Relaxed structures from a DFT study of HCl adsorbed on hydroxylated monoclinic ZrO2(-111), with 4.5 bridging OH per nm²

They can include metastable forms and reference structures, such as a clean host or a free molecule. Learned potentials proposed many of the starting structures, and made any amorphous part.

A slab (ClH13O78Zr36), relaxed in r2SCAN+rVV10 with the first 45 atoms held:
128
Lattice="11.9703 0 0 -4.9808 11.1149 0 0 0 27" pbc="T T F"
H 0.136 2.003 5.001
H 6.455 5.707 5.001
H 0.808 9.414 5
H 7.439 2.711 5.131
H 1.79 6.416 5.131
H -3.862 10.115 5.135
O -0.314 2.757 5.399
O 6.005 6.461 5.4
O 0.357 10.167 5.4
O 7.946 3.331 5.665
O 2.297 7.037 5.664
O -3.355 10.739 5.665
O 10.665 0.424 6.316
O 5.014 4.129 6.315
O -0.636 7.834 6.316
O 4.149 0.677 6.63
O 8.146 0.699 6.563
Zr 9.684 2.355 6.648
O -1.501 4.382 6.631
O 2.496 4.404 6.561
Zr 4.033 6.059 6.648
O -3.155 8.109 6.562
O 4.819 8.087 6.63
Zr -1.617 9.764 6.647
Zr 3.741 2.632 7.046
Zr -1.91 6.337 7.046
Zr 4.411 10.042 7.046
Zr 6.226 0.108 7.101
Zr 0.575 3.813 7.1
Zr 6.894 7.518 7.101
O 1.75 2.014 7.175
O 8.07 5.719 7.178
O 2.42 9.424 7.178
Zr 0.501 0.4 7.405
Zr 6.821 4.106 7.405
Zr 1.17 7.811 7.405
O 5.89 2.14 7.743
O 0.24 5.845 7.743
O 6.559 9.55 7.743
O -0.659 2.231 8.026
O 5.661 5.936 8.027
O 0.011 9.641 8.027
O 8.57 3.07 8.241
O 2.919 6.775 8.241
O -2.731 10.48 8.24
O 3.803 3.017 8.988
O -1.856 6.716 8.981
O 4.458 10.403 8.995
O 6.686 0.186 9.328
O 1.034 3.896 9.312
O 7.345 7.61 9.312
O 0.239 0.311 9.544
O 6.56 4.016 9.544
O 0.918 7.729 9.543
Zr -0.093 5.737 9.842
Zr 6.226 9.441 9.847
Zr 5.56 2.031 9.855
O 4.25 0.469 10.023
O -1.397 4.17 10.036
O 4.915 7.87 10.052
Zr -0.281 2.332 10.169
Zr 6.05 6.036 10.157
Zr 0.387 9.745 10.175
Zr 8.622 3.549 10.255
Zr 2.97 7.251 10.279
Zr -2.682 10.973 10.258
O 9.731 1.715 10.398
O 4.1 5.433 10.439
O -1.566 9.152 10.398
Zr 8.422 0.151 10.599
Zr 2.776 3.86 10.573
Zr -2.874 7.58 10.576
O 1.785 1.879 10.879
O 8.119 5.577 10.855
O 2.445 9.258 10.921
O 7.3 1.991 11.114
O 1.652 5.699 11.094
O -4.002 9.409 11.113
O -1.09 6.665 11.411
O 4.542 2.897 11.453
O 5.211 10.299 11.453
O -0.251 2.732 12.188
O 6.134 6.524 12.177
O 0.429 10.211 12.207
O 8.995 3.657 12.388
O -2.324 11.074 12.394
O 3.294 7.334 12.505
O 8.075 0.041 12.699
O 2.452 3.754 12.674
O -3.201 7.451 12.673
Zr 1.504 1.774 13.031
Zr 7.882 5.467 13.01
Zr 2.165 9.179 13.063
O 6.566 3.893 13.217
O 0.266 0.165 13.321
Zr 7.739 2.087 13.325
Zr 2.048 5.716 13.331
Zr -3.514 9.499 13.324
Zr 4.579 3.311 13.397
Zr -1.069 6.954 13.367
Zr 5.253 10.676 13.393
O 0.065 5.119 13.512
O 0.954 7.549 13.456
Zr 5.086 7.278 13.744
O 9.815 1.502 13.805
Zr -1.356 3.539 13.773
O -1.472 8.938 13.769
O 6.509 8.893 13.831
Zr -0.693 10.974 13.795
O 5.819 1.526 13.865
O 4.124 5.31 13.897
O 3.321 1.784 14.1
O -2.335 5.482 14.147
O 3.971 9.162 14.143
O 0.405 2.635 14.745
O 6.781 6.228 14.703
O 1.042 10.033 14.773
O 8.616 3.15 15.011
O -2.615 10.565 15.031
H 0.917 3.275 15.266
H 1.542 10.661 15.304
H 1.919 0.198 15.443
H 8.17 3.899 15.421
H 7.217 6.703 15.415
Cl 1.886 5.445 15.904
O 4.395 7.224 15.95
H 3.751 6.493 16.102
H 3.893 8.04 16.075

A slab (ClH13O78Zr36), relaxed in r2SCAN+rVV10 with the first 45 atoms held:
128
Lattice="11.9703 0 0 -4.9808 11.1149 0 0 0 27" pbc="T T F"
H 0.136 2.003 5.001
H 6.455 5.707 5.001
H 0.808 9.414 5
H 7.439 2.711 5.131
H 1.79 6.416 5.131
H -3.862 10.115 5.135
O -0.314 2.757 5.399
O 6.005 6.461 5.4
O 0.357 10.167 5.4
O 7.946 3.331 5.665
O 2.297 7.037 5.664
O -3.355 10.739 5.665
O 10.665 0.424 6.316
O 5.014 4.129 6.315
O -0.636 7.834 6.316
O 4.149 0.677 6.63
O 8.146 0.699 6.563
Zr 9.684 2.355 6.648
O -1.501 4.382 6.631
O 2.496 4.404 6.561
Zr 4.033 6.059 6.648
O -3.155 8.109 6.562
O 4.819 8.087 6.63
Zr -1.617 9.764 6.647
Zr 3.741 2.632 7.046
Zr -1.91 6.337 7.046
Zr 4.411 10.042 7.046
Zr 6.226 0.108 7.101
Zr 0.575 3.813 7.1
Zr 6.894 7.518 7.101
O 1.75 2.014 7.175
O 8.07 5.719 7.178
O 2.42 9.424 7.178
Zr 0.501 0.4 7.405
Zr 6.821 4.106 7.405
Zr 1.17 7.811 7.405
O 5.89 2.14 7.743
O 0.24 5.845 7.743
O 6.559 9.55 7.743
O -0.659 2.231 8.026
O 5.661 5.936 8.027
O 0.011 9.641 8.027
O 8.57 3.07 8.241
O 2.919 6.775 8.241
O -2.731 10.48 8.24
O 3.794 3.011 8.981
O -1.862 6.697 8.995
O 4.473 10.426 8.988
O 6.684 0.191 9.312
O 1.025 3.904 9.312
O 7.356 7.595 9.328
O 0.24 0.311 9.543
O 6.569 4.023 9.542
O 0.908 7.721 9.545
Zr 5.557 2.032 9.842
Zr -0.093 5.736 9.847
Zr 6.229 9.441 9.856
O 4.253 0.465 10.036
O 4.92 7.878 10.023
O -1.405 4.164 10.052
Zr -0.269 2.331 10.156
Zr 6.037 6.04 10.175
Zr 0.389 9.742 10.169
Zr 8.62 3.546 10.28
Zr 2.968 7.268 10.259
Zr -2.679 10.959 10.255
O 9.75 1.728 10.439
O 4.084 5.447 10.399
O -1.57 9.125 10.398
Zr 8.427 0.154 10.573
Zr 2.776 3.875 10.576
Zr -2.879 7.56 10.599
O 1.799 1.872 10.855
O 8.095 5.553 10.921
O 2.454 9.289 10.879
O 7.302 1.994 11.094
O 1.648 5.704 11.113
O -4.001 9.401 11.114
O 4.561 2.961 11.412
O -1.109 6.594 11.453
O 5.211 10.306 11.453
O -0.186 2.819 12.176
O 6.079 6.506 12.207
O 0.418 10.142 12.188
O 3.327 7.369 12.394
O -2.305 11.066 12.388
O 8.944 3.629 12.505
O 8.102 0.049 12.674
O 2.449 3.746 12.673
O -3.226 7.45 12.699
Zr 1.562 1.762 13.01
Zr 2.173 9.183 13.032
Zr 7.815 5.474 13.064
O 0.246 0.188 13.217
Zr 7.698 2.011 13.331
Zr 2.136 5.793 13.324
O 0.935 7.575 13.32
Zr -3.562 9.496 13.325
Zr 4.581 3.249 13.367
Zr -1.068 6.971 13.393
Zr 5.248 10.721 13.397
O 5.715 1.414 13.513
O 6.604 3.844 13.457
Zr -1.235 3.573 13.744
O 0.189 5.187 13.832
O 4.178 5.232 13.77
Zr 4.957 7.269 13.796
O -1.486 8.911 13.805
Zr -0.687 10.949 13.773
O 9.774 1.605 13.897
O 6.489 8.935 13.865
O 3.315 1.777 14.146
O -2.349 5.457 14.143
O 3.99 9.194 14.1
O 0.462 2.523 14.703
O 1.074 10.044 14.745
O 6.692 6.328 14.774
O 3.034 6.859 15.031
O -2.684 10.559 15.011
H 7.191 6.959 15.303
H 1.587 10.684 15.265
H 1.85 0.193 15.421
H 0.898 3.001 15.413
H 2.587 7.608 15.443
Cl 7.538 1.734 15.904
O 10.042 3.514 15.948
H 9.396 2.784 16.097
H 9.544 4.332 16.077

A slab (ClH13O78Zr36), relaxed in r2SCAN+rVV10 with the first 45 atoms held:
128
Lattice="11.9703 0 0 -4.9808 11.1149 0 0 0 27" pbc="T T F"
H 0.136 2.003 5.001
H 6.455 5.707 5.001
H 0.808 9.414 5
H 7.439 2.711 5.131
H 1.79 6.416 5.131
H -3.862 10.115 5.135
O -0.314 2.757 5.399
O 6.005 6.461 5.4
O 0.357 10.167 5.4
O 7.946 3.331 5.665
O 2.297 7.037 5.664
O -3.355 10.739 5.665
O 10.665 0.424 6.316
O 5.014 4.129 6.315
O -0.636 7.834 6.316
O 4.149 0.677 6.63
O 8.146 0.699 6.563
Zr 9.684 2.355 6.648
O -1.501 4.382 6.631
O 2.496 4.404 6.561
Zr 4.033 6.059 6.648
O -3.155 8.109 6.562
O 4.819 8.087 6.63
Zr -1.617 9.764 6.647
Zr 3.741 2.632 7.046
Zr -1.91 6.337 7.046
Zr 4.411 10.042 7.046
Zr 6.226 0.108 7.101
Zr 0.575 3.813 7.1
Zr 6.894 7.518 7.101
O 1.75 2.014 7.175
O 8.07 5.719 7.178
O 2.42 9.424 7.178
Zr 0.501 0.4 7.405
Zr 6.821 4.106 7.405
Zr 1.17 7.811 7.405
O 5.89 2.14 7.743
O 0.24 5.845 7.743
O 6.559 9.55 7.743
O -0.659 2.231 8.026
O 5.661 5.936 8.027
O 0.011 9.641 8.027
O 8.57 3.07 8.241
O 2.919 6.775 8.241
O -2.731 10.48 8.24
O 3.793 3.01 8.982
O -1.862 6.696 8.996
O 4.472 10.427 8.987
O 6.683 0.191 9.312
O 1.025 3.904 9.313
O 7.356 7.596 9.326
O 0.24 0.31 9.544
O 6.569 4.024 9.541
O 0.909 7.721 9.545
Zr 5.557 2.031 9.84
Zr -0.093 5.736 9.848
Zr 6.23 9.441 9.856
O 4.252 0.464 10.042
O 4.918 7.88 10.022
O -1.404 4.165 10.056
Zr -0.27 2.33 10.155
Zr 6.038 6.041 10.172
Zr 0.389 9.741 10.17
Zr 8.619 3.547 10.279
Zr 2.968 7.267 10.259
Zr -2.68 10.956 10.257
O 9.748 1.73 10.437
O 4.084 5.447 10.4
O -1.569 9.124 10.396
Zr 8.425 0.156 10.571
Zr 2.776 3.876 10.577
Zr -2.878 7.561 10.6
O 1.798 1.869 10.858
O 8.096 5.553 10.919
O 2.454 9.287 10.882
O 7.299 1.996 11.095
O 1.65 5.704 11.116
O -4.001 9.398 11.116
O 4.566 2.966 11.408
O 5.21 10.315 11.449
O -1.104 6.597 11.455
O -0.19 2.809 12.178
O 6.088 6.514 12.198
O 0.417 10.137 12.19
O 3.332 7.367 12.399
O -2.315 11.058 12.391
O 8.929 3.63 12.502
O 8.1 0.052 12.672
O 2.45 3.741 12.671
O -3.224 7.442 12.701
Zr 1.557 1.755 13.012
Zr 2.171 9.185 13.035
Zr 7.819 5.482 13.062
O 0.244 0.179 13.244
Zr 7.697 2.014 13.333
Zr 2.144 5.79 13.331
O 0.942 7.572 13.331
Zr -3.568 9.484 13.338
Zr 4.577 3.239 13.363
Zr -1.062 6.966 13.397
Zr 5.24 10.72 13.393
O 5.713 1.411 13.511
O 6.605 3.846 13.505
Zr -1.234 3.569 13.744
O 0.198 5.183 13.834
O 4.18 5.218 13.789
Zr 4.966 7.285 13.785
O -1.483 8.907 13.799
O 6.466 8.912 13.801
Zr -0.693 10.942 13.774
O 9.765 1.609 13.903
O 3.311 1.771 14.146
O -2.337 5.441 14.13
O 3.98 9.209 14.11
O 0.461 2.523 14.703
O 1.071 10.046 14.748
O 6.66 6.308 14.779
O 3.052 6.861 15.036
O -2.678 10.55 15.013
H 6.384 5.546 15.301
H 1.582 10.681 15.274
H 1.854 0.181 15.426
H 0.892 2.998 15.418
H 2.607 7.612 15.447
Cl 7.527 1.795 15.919
O 10.069 3.528 15.958
H 9.402 2.818 16.108
H 9.598 4.362 16.084

A slab (ClH13O78Zr36), relaxed in r2SCAN+rVV10 with the first 45 atoms held:
128
Lattice="11.9703 0 0 -4.9808 11.1149 0 0 0 27" pbc="T T F"
H 0.136 2.003 5.001
H 6.455 5.707 5.001
H 0.808 9.414 5
H 7.439 2.711 5.131
H 1.79 6.416 5.131
H -3.862 10.115 5.135
O -0.314 2.757 5.399
O 6.005 6.461 5.4
O 0.357 10.167 5.4
O 7.946 3.331 5.665
O 2.297 7.037 5.664
O -3.355 10.739 5.665
O 10.665 0.424 6.316
O 5.014 4.129 6.315
O -0.636 7.834 6.316
O 4.149 0.677 6.63
O 8.146 0.699 6.563
Zr 9.684 2.355 6.648
O -1.501 4.382 6.631
O 2.496 4.404 6.561
Zr 4.033 6.059 6.648
O -3.155 8.109 6.562
O 4.819 8.087 6.63
Zr -1.617 9.764 6.647
Zr 3.741 2.632 7.046
Zr -1.91 6.337 7.046
Zr 4.411 10.042 7.046
Zr 6.226 0.108 7.101
Zr 0.575 3.813 7.1
Zr 6.894 7.518 7.101
O 1.75 2.014 7.175
O 8.07 5.719 7.178
O 2.42 9.424 7.178
Zr 0.501 0.4 7.405
Zr 6.821 4.106 7.405
Zr 1.17 7.811 7.405
O 5.89 2.14 7.743
O 0.24 5.845 7.743
O 6.559 9.55 7.743
O -0.659 2.231 8.026
O 5.661 5.936 8.027
O 0.011 9.641 8.027
O 8.57 3.07 8.241
O 2.919 6.775 8.241
O -2.731 10.48 8.24
O 3.797 3.016 8.994
O -1.845 6.72 8.985
O 4.475 10.462 8.968
O 6.681 0.21 9.312
O 1.04 3.895 9.329
O 7.347 7.593 9.298
O 0.244 0.324 9.548
O 6.569 4.029 9.539
O 0.906 7.725 9.547
Zr 5.561 2.046 9.842
Zr 6.223 9.438 9.829
Zr -0.087 5.734 9.853
O 4.249 0.473 10.011
O -1.4 4.167 9.996
O 4.905 7.867 9.971
Zr -0.261 2.333 10.21
Zr 8.632 3.571 10.25
Zr 6.025 6.046 10.162
Zr 0.38 9.762 10.172
Zr 2.963 7.263 10.253
Zr -2.686 10.988 10.277
O 4.085 5.434 10.431
O -1.544 9.137 10.442
O 9.758 1.731 10.468
Zr 8.417 0.167 10.554
Zr 2.763 3.849 10.612
Zr -2.876 7.573 10.557
O 1.809 1.878 10.917
O 8.096 5.593 10.883
O 2.432 9.303 10.861
O 7.316 2.018 11.118
O 1.648 5.697 11.12
O -4.005 9.38 11.054
O 4.585 2.923 11.445
O 5.108 10.199 11.395
O -1.125 6.587 11.453
O -0.164 2.944 12.202
O 6.103 6.585 12.189
O 0.475 10.309 12.229
O 9.055 3.709 12.392
O 3.338 7.376 12.381
O -2.283 11.005 12.381
O 8.127 0.101 12.681
O 2.462 3.766 12.725
O -3.184 7.519 12.667
O 0.171 0.206 12.778
Zr 7.851 5.531 13.015
Zr 2.233 9.201 13.007
Zr 1.544 1.71 13.125
O 6.634 3.897 13.204
O 0.905 7.62 13.192
Zr -3.624 9.546 13.245
Zr 7.941 2.138 13.294
Zr 2.091 5.809 13.319
Zr 5.265 10.708 13.3
Zr 4.618 3.355 13.366
Zr -1.08 7.044 13.383
O 9.9 1.558 13.776
Zr -1.265 3.639 13.773
O 4.19 5.269 13.795
Zr 4.962 7.289 13.771
O 6.482 8.973 13.83
Zr -0.687 10.865 13.834
O 3.488 1.731 13.931
O 0.163 5.273 13.851
O -1.618 9.014 14.028
O -2.331 5.55 14.112
O 4.009 9.188 14.085
O 6.023 1.638 14.186
O 1.173 9.969 14.647
O 6.71 6.319 14.741
O 0.399 2.603 14.751
O -3.376 11.078 14.768
O 8.755 3.196 15.022
O 2.971 6.889 15.001
H 5.912 1.426 15.128
H 7.219 6.877 15.338
H 8.302 3.943 15.428
H 2.523 7.629 15.424
H 0.292 1.951 15.451
H -2.799 11.089 15.548
H 1.22 9.982 15.607
Cl 4.275 0.134 16.421

A slab (ClH13O78Zr36), relaxed in r2SCAN+rVV10 with the first 45 atoms held:
128
Lattice="11.9703 0 0 -4.9808 11.1149 0 0 0 27" pbc="T T F"
H 0.136 2.003 5.001
H 6.455 5.707 5.001
H 0.808 9.414 5
H 7.439 2.711 5.131
H 1.79 6.416 5.131
H -3.862 10.115 5.135
O -0.314 2.757 5.399
O 6.005 6.461 5.4
O 0.357 10.167 5.4
O 7.946 3.331 5.665
O 2.297 7.037 5.664
O -3.355 10.739 5.665
O 10.665 0.424 6.316
O 5.014 4.129 6.315
O -0.636 7.834 6.316
O 4.149 0.677 6.63
O 8.146 0.699 6.563
Zr 9.684 2.355 6.648
O -1.501 4.382 6.631
O 2.496 4.404 6.561
Zr 4.033 6.059 6.648
O -3.155 8.109 6.562
O 4.819 8.087 6.63
Zr -1.617 9.764 6.647
Zr 3.741 2.632 7.046
Zr -1.91 6.337 7.046
Zr 4.411 10.042 7.046
Zr 6.226 0.108 7.101
Zr 0.575 3.813 7.1
Zr 6.894 7.518 7.101
O 1.75 2.014 7.175
O 8.07 5.719 7.178
O 2.42 9.424 7.178
Zr 0.501 0.4 7.405
Zr 6.821 4.106 7.405
Zr 1.17 7.811 7.405
O 5.89 2.14 7.743
O 0.24 5.845 7.743
O 6.559 9.55 7.743
O -0.659 2.231 8.026
O 5.661 5.936 8.027
O 0.011 9.641 8.027
O 8.57 3.07 8.241
O 2.919 6.775 8.241
O -2.731 10.48 8.24
O 3.799 3.011 8.987
O -1.85 6.732 8.98
O 4.468 10.428 8.998
O 6.7 0.195 9.331
O 1.036 3.894 9.306
O 7.346 7.616 9.317
O 0.242 0.317 9.543
O 6.56 4.02 9.546
O 0.913 7.727 9.55
Zr 5.571 2.027 9.844
Zr -0.088 5.73 9.839
Zr 6.216 9.458 9.87
O 4.252 0.463 9.995
O -1.411 4.176 9.985
O 4.908 7.871 10.011
Zr -0.283 2.341 10.167
Zr 6.03 6.053 10.165
Zr 0.397 9.754 10.175
Zr 8.618 3.57 10.256
Zr 2.966 7.252 10.264
Zr -2.676 10.978 10.251
O 9.742 1.737 10.423
O 4.095 5.421 10.429
O -1.551 9.141 10.432
Zr 8.454 0.149 10.619
Zr 2.768 3.851 10.581
Zr -2.88 7.573 10.56
O 1.774 1.871 10.886
O 8.073 5.607 10.874
O 2.463 9.275 10.898
O 7.313 1.995 11.12
O 1.64 5.681 11.101
O -3.983 9.41 11.108
O 4.532 2.863 11.438
O -1.132 6.573 11.427
O 5.227 10.287 11.486
O -0.196 2.894 12.168
O 6.091 6.597 12.216
O 0.473 10.271 12.191
O 8.984 3.732 12.374
O 3.32 7.307 12.389
O -2.269 11.092 12.387
O 8.086 0.042 12.738
O 2.445 3.748 12.687
O -3.202 7.483 12.681
Zr 1.499 1.789 13.042
Zr 7.842 5.503 13.027
Zr 2.226 9.169 13.025
O 0.281 0.127 13.189
O 6.566 3.899 13.207
O 0.928 7.585 13.23
Zr 7.746 2.122 13.296
Zr 2.075 5.771 13.324
Zr -3.406 9.517 13.272
Zr 4.581 3.252 13.374
Zr -1.056 6.974 13.355
Zr 5.245 10.783 13.486
O 9.813 1.609 13.606
O -1.417 8.952 13.739
Zr -1.352 3.597 13.755
O 0.154 5.197 13.803
O 4.156 5.206 13.826
Zr 4.92 7.147 13.801
Zr -0.627 10.989 13.785
O 5.836 1.51 13.869
O 4.076 9.105 14.023
O 3.323 1.761 14.103
O -2.347 5.513 14.131
O 6.67 8.818 14.138
O 0.285 2.513 14.73
O 6.676 6.179 14.778
O 1.097 9.967 14.756
O 8.664 3.143 14.991
O 2.94 6.844 15.02
H 6.543 9.235 15.021
O -2.602 10.532 15.014
H -0.053 1.776 15.274
H 7.186 6.766 15.345
H 1.614 10.534 15.339
H 2.485 7.58 15.444
H 1.898 0.103 15.491
H 8.227 3.862 15.461
Cl 5.826 10.978 16.037

A slab (ClH13O78Zr36), relaxed in r2SCAN+rVV10 with the first 45 atoms held:
128
Lattice="11.9703 0 0 -4.9808 11.1149 0 0 0 27" pbc="T T F"
H 0.136 2.003 5.001
H 6.455 5.707 5.001
H 0.808 9.414 5
H 7.439 2.711 5.131
H 1.79 6.416 5.131
H -3.862 10.115 5.135
O -0.314 2.757 5.399
O 6.005 6.461 5.4
O 0.357 10.167 5.4
O 7.946 3.331 5.665
O 2.297 7.037 5.664
O -3.355 10.739 5.665
O 10.665 0.424 6.316
O 5.014 4.129 6.315
O -0.636 7.834 6.316
O 4.149 0.677 6.63
O 8.146 0.699 6.563
Zr 9.684 2.355 6.648
O -1.501 4.382 6.631
O 2.496 4.404 6.561
Zr 4.033 6.059 6.648
O -3.155 8.109 6.562
O 4.819 8.087 6.63
Zr -1.617 9.764 6.647
Zr 3.741 2.632 7.046
Zr -1.91 6.337 7.046
Zr 4.411 10.042 7.046
Zr 6.226 0.108 7.101
Zr 0.575 3.813 7.1
Zr 6.894 7.518 7.101
O 1.75 2.014 7.175
O 8.07 5.719 7.178
O 2.42 9.424 7.178
Zr 0.501 0.4 7.405
Zr 6.821 4.106 7.405
Zr 1.17 7.811 7.405
O 5.89 2.14 7.743
O 0.24 5.845 7.743
O 6.559 9.55 7.743
O -0.659 2.231 8.026
O 5.661 5.936 8.027
O 0.011 9.641 8.027
O 8.57 3.07 8.241
O 2.919 6.775 8.241
O -2.731 10.48 8.24
O 3.798 3.003 8.986
O -1.857 6.721 8.991
O 4.471 10.436 8.996
O 6.694 0.197 9.322
O 1.032 3.898 9.301
O 7.35 7.607 9.333
O 0.242 0.314 9.541
O 6.568 4.018 9.546
O 0.91 7.726 9.548
Zr 5.565 2.023 9.84
Zr -0.094 5.737 9.845
Zr 6.206 9.458 9.894
O 4.249 0.466 10.019
O -1.412 4.173 10.003
O 4.912 7.876 10.025
Zr -0.269 2.327 10.123
Zr 6.038 6.048 10.168
Zr 0.396 9.755 10.168
Zr 8.621 3.566 10.264
Zr 2.965 7.258 10.259
Zr -2.678 10.956 10.256
O 9.752 1.747 10.448
O 4.086 5.431 10.396
O -1.558 9.13 10.417
Zr 8.47 0.142 10.617
Zr 2.777 3.866 10.577
Zr -2.882 7.565 10.595
O 1.792 1.867 10.864
O 8.088 5.582 10.898
O 2.454 9.292 10.888
O 7.302 1.984 11.123
O 1.643 5.687 11.1
O -3.995 9.406 11.119
O 4.57 2.925 11.435
O -1.123 6.568 11.46
O 5.209 10.315 11.494
O -0.159 2.912 12.115
O 6.079 6.498 12.204
O 0.435 10.226 12.186
O 8.922 3.688 12.428
O 3.321 7.332 12.373
O -2.31 11.077 12.394
O 8.123 0.063 12.745
O 2.452 3.747 12.678
O -3.216 7.452 12.712
Zr 1.556 1.766 13.013
Zr 2.182 9.171 13.014
Zr 7.822 5.493 13.059
O 0.223 0.224 13.214
Zr 7.71 2.054 13.274
Zr 2.136 5.795 13.315
O 0.922 7.585 13.257
Zr -3.581 9.506 13.326
Zr 4.581 3.257 13.382
Zr -1.068 6.976 13.398
O 6.611 3.857 13.479
Zr -1.225 3.603 13.626
Zr 5.244 10.743 13.576
O 5.752 1.45 13.726
O 9.756 1.763 13.846
O 0.205 5.221 13.848
O 4.18 5.222 13.789
Zr 4.961 7.264 13.786
O -1.474 8.926 13.802
O 6.49 8.931 13.829
Zr -0.692 10.946 13.774
O 3.976 9.127 14.029
O 3.302 1.777 14.141
O -2.331 5.41 14.138
O 0.402 2.591 14.697
O 6.694 6.333 14.767
O 1.067 9.984 14.753
O 3.006 6.853 15.02
O -2.716 10.552 15.008
H 1.637 10.586 15.244
H 0.905 3.152 15.294
H 7.183 6.922 15.351
H 2.568 7.605 15.436
H 1.771 0.136 15.454
O 7.855 1.787 15.558
H 8.644 1.267 15.884
H 7.13 1.702 16.182
Cl 5.174 11.01 16.166

A slab (ClH13O78Zr36), relaxed in r2SCAN+rVV10 with the first 45 atoms held:
128
Lattice="11.9703 0 0 -4.9808 11.1149 0 0 0 27" pbc="T T F"
H 0.136 2.003 5.001
H 6.455 5.707 5.001
H 0.808 9.414 5
H 7.439 2.711 5.131
H 1.79 6.416 5.131
H -3.862 10.115 5.135
O -0.314 2.757 5.399
O 6.005 6.461 5.4
O 0.357 10.167 5.4
O 7.946 3.331 5.665
O 2.297 7.037 5.664
O -3.355 10.739 5.665
O 10.665 0.424 6.316
O 5.014 4.129 6.315
O -0.636 7.834 6.316
O 4.149 0.677 6.63
O 8.146 0.699 6.563
Zr 9.684 2.355 6.648
O -1.501 4.382 6.631
O 2.496 4.404 6.561
Zr 4.033 6.059 6.648
O -3.155 8.109 6.562
O 4.819 8.087 6.63
Zr -1.617 9.764 6.647
Zr 3.741 2.632 7.046
Zr -1.91 6.337 7.046
Zr 4.411 10.042 7.046
Zr 6.226 0.108 7.101
Zr 0.575 3.813 7.1
Zr 6.894 7.518 7.101
O 1.75 2.014 7.175
O 8.07 5.719 7.178
O 2.42 9.424 7.178
Zr 0.501 0.4 7.405
Zr 6.821 4.106 7.405
Zr 1.17 7.811 7.405
O 5.89 2.14 7.743
O 0.24 5.845 7.743
O 6.559 9.55 7.743
O -0.659 2.231 8.026
O 5.661 5.936 8.027
O 0.011 9.641 8.027
O 8.57 3.07 8.241
O 2.919 6.775 8.241
O -2.731 10.48 8.24
O 3.798 3.012 8.982
O -1.862 6.7 8.991
O 4.473 10.423 8.986
O 6.684 0.192 9.31
O 1.024 3.904 9.317
O 7.355 7.596 9.325
O 0.237 0.314 9.546
O 6.569 4.021 9.545
O 0.907 7.723 9.542
Zr 5.557 2.03 9.835
Zr -0.092 5.74 9.846
Zr 6.232 9.44 9.854
O 4.249 0.465 10.023
O 4.92 7.877 10.02
O -1.405 4.166 10.055
Zr -0.275 2.337 10.178
Zr 6.039 6.041 10.176
Zr 0.383 9.744 10.168
Zr 8.624 3.551 10.28
Zr 2.969 7.263 10.258
Zr -2.684 10.965 10.255
O 9.742 1.727 10.441
O 4.09 5.439 10.405
O -1.568 9.133 10.403
Zr 8.427 0.147 10.564
Zr 2.774 3.872 10.574
Zr -2.878 7.565 10.595
O 1.793 1.875 10.856
O 8.097 5.556 10.917
O 2.449 9.283 10.874
O 7.296 1.991 11.101
O 1.653 5.706 11.107
O -4.002 9.404 11.11
O 4.565 2.925 11.42
O -1.107 6.612 11.437
O 5.208 10.303 11.449
O -0.203 2.806 12.208
O 6.08 6.514 12.207
O 0.433 10.193 12.189
O 3.337 7.368 12.394
O -2.311 11.067 12.387
O 8.95 3.624 12.503
O 8.094 0.04 12.662
O 2.458 3.75 12.66
O -3.225 7.461 12.69
Zr 1.555 1.767 13.015
Zr 2.182 9.177 13.023
Zr 7.823 5.474 13.061
O 0.245 0.175 13.228
Zr 7.723 2.017 13.281
Zr 2.133 5.791 13.324
O 0.938 7.583 13.293
Zr -3.562 9.495 13.325
Zr 4.582 3.255 13.365
O 6.599 3.85 13.432
Zr -1.069 6.973 13.38
Zr 5.248 10.717 13.393
O 5.765 1.438 13.706
Zr -1.232 3.604 13.821
O 0.183 5.207 13.782
O 4.18 5.225 13.783
Zr 4.965 7.269 13.796
O -1.479 8.923 13.795
Zr -0.689 10.946 13.775
O 9.72 1.578 13.933
O 6.482 8.928 13.86
O 3.326 1.764 14.125
O -2.344 5.465 14.089
O 3.986 9.2 14.107
O 0.516 2.573 14.662
O 6.687 6.305 14.772
O 1.07 10 14.757
O 3.028 6.862 15.025
O -2.673 10.556 15.017
H 1.592 10.618 15.282
H 1.864 0.19 15.429
H 7.201 6.856 15.37
H 2.573 7.606 15.437
O 7.718 2.159 15.57
H 0.599 2.609 15.617
H 8.582 2.494 15.939
H 7.025 2.705 15.957
Cl 10.248 3.525 16.372
